Relaxed point defects in Cu3In2GaSe6 (C2)

Each is one defect in a periodic cell, named by the atoms that it adds and removes. Nearby atoms may have rearranged, and its site needn't be the most stable one. Unless it was free, the lattice is the bulk crystal's, which may come from another functional.

Mo in place of one Cu atom (Cu17Ga6In12MoSe36, charge +3, atomic moments summing to 1.7 μB), loosely relaxed in r2SCAN:
72
Lattice="0 11.4922 0 4.0352 0 -12.1763 -12.1607 5.7461 0.0171" pbc="T T T"
Se -5.916 12.981 -12.156
Se 2.144 1.492 -12.144
Se -1.91 7.221 -12.137
Cu -2.062 2.873 -10.255
Se -0.044 4.221 -10.32
Cu 2.002 8.647 -10.295
Se -4.061 9.967 -10.299
Se -8.151 15.732 -10.286
Cu -6.07 8.624 -10.236
Ga -6.098 14.448 -10.237
Ga 1.904 2.785 -10.116
Ga -2.024 8.601 -10.141
Se -8.115 9.974 -10.059
Se -4.051 4.237 -10.029
Se 0.009 9.965 -10.022
Se -5.959 7.202 -8.302
Se 2.074 7.248 -8.285
Se -1.909 12.97 -8.292
In -8.105 5.742 -8.151
In -0.142 5.66 -8.167
Cu -4.029 5.763 -8.17
Cu -0.01 11.504 -8.17
Se 1.895 1.486 -8.072
Se -2.165 7.281 -8.083
In -3.949 11.404 -8.146
Mo -8.137 11.506 -8.119
Se -6.172 13.01 -8.107
Se -4.183 4.338 -6.229
Se -0.147 10.097 -6.225
Cu 1.968 2.848 -6.079
In -2.05 2.85 -6.069
In -5.972 8.522 -6.078
Cu -2.045 8.618 -6.06
Se -8.221 10.053 -6.132
Cu -6.076 14.359 -6.052
In -10.142 14.461 -5.956
Se 0.092 4.351 -5.944
Se -3.936 10.106 -5.913
Se -7.968 15.853 -5.941
Se -1.932 7.241 -4.078
Se -10.005 7.254 -4.063
Se -5.951 13.003 -4.052
Cu -8.117 5.747 -3.972
In -4.073 5.73 -4.005
Cu -0.059 5.739 -3.986
Cu -4.064 11.507 -3.967
In -0.014 11.505 -4.015
Se -6.223 7.206 -3.874
In -8.115 11.588 -3.865
Se -10.31 12.943 -3.866
Se -2.16 12.953 -3.882
Se -8.125 4.234 -2.112
Se -0.03 4.206 -2.133
Ga -2.028 8.632 -2.068
Se -4.066 9.972 -2.125
Ga -10.134 8.624 -2.041
Ga -6.08 14.377 -2.016
Cu -2.036 2.873 -1.941
Se -4.046 4.22 -1.886
Cu -6.045 8.612 -1.923
Se -8.079 9.942 -1.872
Se 0.01 9.977 -1.895
Cu -10.129 14.393 -1.938
In 0.029 5.838 -0.123
Se -2.158 7.228 -0.057
Cu -4.053 5.739 -0.027
In -8.111 5.763 0.009
Se -10.279 7.247 -0.029
Cu -8.064 11.466 -0.013
In -4.038 11.476 0.003
Cu -0.01 11.487 -0.022
Se -6.186 12.964 -0.033

Mo in place of one Cu atom (Cu17Ga6In12MoSe36, charge +1), loosely relaxed in r2SCAN:
72
Lattice="0 11.4922 0 4.0352 0 -12.1763 -12.1607 5.7461 0.0171" pbc="T T T"
Cu -0.011 5.725 -12.169
In 4.03 5.732 -12.168
Mo 4.025 11.461 -12.162
Se 2.08 1.476 -12.134
In -4.016 5.699 -12.144
Se -1.904 7.224 -12.133
Se -5.975 12.961 -12.128
Se -0.036 4.227 -10.278
Se -4.091 9.948 -10.285
Cu -2.05 2.877 -10.217
Cu -6.11 8.621 -10.189
Cu 1.975 8.622 -10.234
Se -8.136 15.697 -10.2
Ga 2.003 2.904 -10.083
Ga -2.057 8.593 -10.115
Ga -6.05 14.3 -10.097
Se -4.053 4.215 -10
Se -8.104 9.978 -10.009
Se -0.028 9.966 -10.04
Se 2.158 7.216 -8.283
Se -1.915 12.934 -8.28
In 0.001 5.759 -8.158
Se -5.963 7.213 -8.235
Cu 0.002 11.489 -8.175
Se 1.881 1.505 -8.083
Cu -4.049 5.752 -8.146
Se -2.158 7.239 -8.09
Cu -8.097 11.496 -8.134
In -4.054 11.462 -8.15
Se -6.198 12.975 -8.063
In -8.117 5.782 -8.049
Se -4.181 4.341 -6.201
Se -8.233 10.103 -6.178
Se -0.133 10.071 -6.229
In -2.034 2.88 -6.106
Cu -10.141 8.628 -6.071
Cu -2.039 8.592 -6.087
Cu -6.073 14.345 -6.063
In -10.14 14.364 -6.064
Se 0.11 4.354 -5.963
In -6.086 8.635 -6.046
Se -3.935 10.089 -5.945
Se -7.989 15.817 -5.907
Se -1.916 7.227 -4.088
Se -10 7.259 -4.071
In 0.007 11.528 -4.083
Se -5.966 12.985 -4.059
In -4.059 5.722 -3.996
Cu -0.024 5.741 -4.007
Cu -8.118 5.752 -3.975
In -8.125 11.505 -3.978
Cu -4.065 11.505 -4.006
Se -6.201 7.189 -3.879
Se -10.284 12.96 -3.865
Se -2.154 12.954 -3.913
Se -4.081 9.956 -2.155
Se -8.11 4.222 -2.115
Se -0.033 4.225 -2.13
Ga -10.139 8.647 -2.064
Ga -2.069 8.564 -2.058
Cu -2.022 2.865 -1.959
Ga -6.08 14.346 -2.039
Se -4.037 4.199 -1.862
Cu -6.076 8.607 -1.934
Se -8.088 9.962 -1.866
Se 0.01 9.962 -1.921
Cu -10.105 14.363 -1.913
Se -10.239 7.226 -0.003
Se -2.153 7.223 -0.022
In -4.139 11.439 -0.016
Cu -8.108 11.471 0.009
Se -6.232 12.99 -0.017

Mo in place of one Cu atom (Cu17Ga6In12MoSe36, charge -1), loosely relaxed in r2SCAN:
72
Lattice="0 11.4922 0 4.0352 0 -12.1763 -12.1607 5.7461 0.0171" pbc="T T T"
Cu -0.014 5.746 -12.163
Cu -4.097 11.511 -12.156
Se -1.911 7.237 -12.1
Se -5.978 13.01 -12.115
Cu -2.032 2.881 -10.256
Se -0.036 4.23 -10.29
Cu 1.995 8.633 -10.277
Se -4.098 10.003 -10.268
Se -8.158 15.73 -10.268
Ga 1.97 2.821 -10.188
Cu -6.082 8.612 -10.222
Se -4.025 4.255 -10.051
Ga -2.075 8.63 -10.101
Se -8.109 9.972 -10.086
Ga -6.083 14.435 -10.127
Se -0.012 9.96 -10.035
Se -5.987 7.211 -8.264
Se 2.136 7.176 -8.326
Mo -8.003 11.602 -8.284
Se -1.902 12.964 -8.297
Cu -4.076 5.75 -8.168
In -0.112 5.759 -8.16
Cu 0.002 11.493 -8.172
Se 1.88 1.498 -8.101
In -8.131 5.757 -8.135
Se -2.251 7.311 -8.07
In -4.007 11.459 -8.102
Se -6.086 13.117 -8.018
Se -8.338 10.157 -6.388
Se -4.179 4.366 -6.21
Se -0.168 10.113 -6.209
In -2.049 2.871 -6.092
Cu 1.962 2.852 -6.097
Cu -2.088 8.647 -6.067
In 1.967 8.607 -6.071
In -6.178 8.632 -6.04
Cu -6.102 14.435 -5.968
Se 0.085 4.35 -5.948
Se -3.999 10.098 -5.904
Se -8.041 15.846 -5.94
Se -9.997 7.268 -4.059
Se -1.899 7.257 -4.076
Cu -8.116 5.747 -3.973
In -4.045 5.744 -3.992
Cu 0.011 5.772 -4.007
In -8.095 11.412 -4.01
Cu -4.077 11.526 -3.973
In -0.002 11.515 -4.02
Se -5.968 13.013 -4.036
Se -6.208 7.184 -3.85
Se -10.235 12.952 -3.853
Se -2.162 12.956 -3.899
Se -0.021 4.21 -2.159
Se -4.095 9.941 -2.153
Se -8.112 4.235 -2.101
Ga -2.028 8.634 -2.071
Ga -10.133 8.616 -2.017
Ga -6.067 14.366 -2.021
Cu -2.026 2.866 -1.947
Se -4.031 4.226 -1.857
Cu -6.103 8.599 -1.904
Se 0.02 9.968 -1.905
Cu -10.111 14.383 -1.921
Se -8.11 9.942 -1.798
In 0.002 5.768 -0.075
Se -2.158 7.248 -0.066
Se -1.919 1.419 -0.021
In -8.105 5.775 0.008
Se -10.287 7.225 -0.014
In -4.066 11.446 -0.022
Cu -0.01 11.454 -0.019
Se -6.207 12.957 -0.031

Mo in place of one Cu atom (Cu17Ga6In12MoSe36, atomic moments summing to 0.7 μB), loosely relaxed in r2SCAN:
72
Lattice="0 11.4922 0 4.0352 0 -12.1763 -12.1607 5.7461 0.0171" pbc="T T T"
Cu -0.002 5.72 -12.169
In 4.029 5.74 -12.163
Se 2.106 1.442 -12.145
In -4.002 5.709 -12.124
Se -1.886 7.232 -12.133
Se -6.142 7.277 -12.145
Se -5.977 12.967 -12.122
Se -0.043 4.227 -10.276
Se -4.079 9.955 -10.281
Se -8.165 15.732 -10.279
Cu -2.066 2.889 -10.217
Cu 1.977 8.619 -10.237
Ga 1.997 2.882 -10.103
Cu -6.105 8.645 -10.149
Ga -2.043 8.604 -10.118
Ga -6.092 14.329 -10.092
Se -4.067 4.22 -9.99
Se -8.113 9.974 -10.013
Se -0.016 9.967 -10.033
Se 2.161 7.216 -8.279
Se -1.906 12.942 -8.277
In 0.003 5.759 -8.162
Se -5.966 7.208 -8.224
Cu 0.013 11.496 -8.175
Se 1.896 1.505 -8.083
In -8.115 5.738 -8.074
Cu -4.049 5.759 -8.137
Se -2.156 7.239 -8.099
Cu -8.097 11.49 -8.136
In -4.048 11.467 -8.148
Se -6.201 12.967 -8.067
Se -4.192 4.32 -6.21
Se -8.229 10.101 -6.176
Se -0.136 10.065 -6.238
In -2.028 2.885 -6.106
Cu -10.135 8.621 -6.069
Cu -2.045 8.584 -6.092
Cu -6.087 14.326 -6.063
In -10.141 14.359 -6.058
Se 0.119 4.35 -5.968
In -6.08 8.631 -6.043
Se -3.931 10.09 -5.938
Se -7.99 15.808 -5.885
Se -1.929 7.19 -4.117
Se -10.016 7.259 -4.063
In -0.007 11.509 -4.077
In -4.067 5.701 -4.006
Cu -0.025 5.727 -4.008
Cu -8.134 5.758 -3.969
In -8.124 11.508 -3.98
Cu -4.067 11.504 -3.997
Se -5.967 12.987 -4.05
Se -6.204 7.182 -3.877
Se -10.289 12.956 -3.857
Se -2.158 12.959 -3.917
Se -8.121 4.234 -2.105
Se -0.036 4.225 -2.124
Ga -2.069 8.549 -2.086
Se -4.075 9.962 -2.147
Ga -10.136 8.649 -2.05
Ga -6.095 14.349 -2.024
Cu -2.021 2.855 -1.949
Se -4.041 4.191 -1.863
Cu -6.063 8.61 -1.935
Se -8.082 9.964 -1.875
Se -0.008 9.955 -1.92
Cu -10.114 14.369 -1.91
Mo -12.104 5.763 -0.021
Se -2.154 7.222 -0.027
Cu -8.118 11.465 0.01
In -4.143 11.458 -0.009
Se -6.261 12.999 -0.009

Mo in place of one Cu atom (Cu17Ga6In12MoSe36, charge +2, atomic moments summing to 2.5 μB), loosely relaxed in r2SCAN:
72
Lattice="0 11.4922 0 4.0352 0 -12.1763 -12.1607 5.7461 0.0171" pbc="T T T"
Se -1.916 7.23 -12.135
Se -5.943 12.972 -12.119
Se -0.061 4.213 -10.314
Cu 2.017 8.629 -10.274
Se -4.077 9.972 -10.287
Se -8.142 15.733 -10.282
Ga 1.866 2.743 -10.152
Cu -2.072 2.869 -10.248
Cu -6.101 8.635 -10.224
Ga -6.083 14.452 -10.188
Ga -2.038 8.603 -10.128
Se -8.215 9.873 -10.115
Se -4.041 4.257 -10.039
Se 0.008 9.949 -10.026
Se -5.961 7.202 -8.292
Se 2.104 7.219 -8.277
Se -1.899 12.971 -8.281
In -0.09 5.674 -8.167
Cu -4.032 5.766 -8.166
Mo -7.996 11.535 -8.23
Cu -0.017 11.483 -8.17
Se 1.877 1.472 -8.085
In -8.112 5.749 -8.148
Se -2.151 7.267 -8.087
In -3.973 11.45 -8.145
Se -6.049 13.171 -8.018
Se -4.147 4.389 -6.193
Se -8.254 10.049 -6.2
Se -0.14 10.077 -6.223
Cu 1.96 2.832 -6.083
In -2.045 2.867 -6.07
In -6.017 8.561 -6.084
Cu -2.058 8.617 -6.073
In -10.13 14.43 -5.992
Se 0.099 4.35 -5.946
Se -3.946 10.109 -5.931
Cu -6.056 14.45 -5.944
Se -7.987 15.874 -5.931
Se -10.017 7.252 -4.058
Se -1.915 7.254 -4.073
Cu -0.041 5.746 -3.991
Cu -8.124 5.757 -3.96
In -4.058 5.763 -3.986
In -8.108 11.545 -3.952
Cu -4.054 11.504 -3.972
In -0.008 11.489 -4.02
Se -5.946 12.996 -4.038
Se -6.227 7.215 -3.883
Se -10.284 12.941 -3.873
Se -2.15 12.95 -3.891
Se -8.126 4.226 -2.11
Se -0.033 4.21 -2.138
Ga -2.019 8.629 -2.062
Se -4.071 9.953 -2.139
Ga -10.14 8.623 -2.04
Ga -6.083 14.367 -2.01
Cu -2.04 2.872 -1.946
Se -4.05 4.223 -1.883
Cu -6.071 8.615 -1.926
Se -8.093 9.96 -1.89
Se 0.021 9.969 -1.892
Cu -10.124 14.365 -1.922
In 0.007 5.794 -0.087
Se -2.161 7.227 -0.054
Se -1.922 1.448 0.003
Cu -4.06 5.736 -0.015
In -8.111 5.767 0
Se -10.276 7.249 -0.025
In -4.062 11.443 -0.007
Cu -8.08 11.467 -0.009
Cu -0.004 11.482 -0.021
Se -6.195 12.956 -0.025
